Relaxed point defects in Zr3Ni3Sb4 (I-43d)

Each is one defect in a periodic cell, named by the atoms that it adds and removes. Nearby atoms may have rearranged, and its site needn't be the most stable one. Unless it was free, the lattice is the bulk crystal's, which may come from another functional.

One interstitial H atom (HNi6Sb8Zr6), relaxed in r2SCAN with the lattice free:
21
Lattice="-4.5766 -4.5542 -4.5304 4.5644 -4.5 -4.5723 4.5225 -4.538 4.5683" pbc="T T T"
Sb 0.76 -8.389 -8.287
Sb 2.961 -6.166 -5.953
Zr -0.017 -6.875 -5.619
Sb 0.835 -9.889 -5.321
Ni -2.245 -5.723 -4.479
Ni 2.229 -8.017 -4.417
Sb 3.837 -9.853 -3.736
Zr 4.559 -6.838 -3.401
Sb 1.535 -6.106 -2.926
Zr 1.166 -9.102 -2.18
Ni 5.706 -9.088 -2.199
Zr -1.093 -4.588 -2.214
Ni 3.443 -4.591 -2.195
Sb 1.564 -3.024 -1.494
Ni -0.002 -6.897 -1.045
Sb 3.827 -8.364 -0.643
Zr 6.86 -7.983 0.063
Zr 2.26 -5.7 0.064
Ni 4.536 -6.769 1.213
H 4.097 -5.284 1.229
Sb 3.016 -3.042 1.615
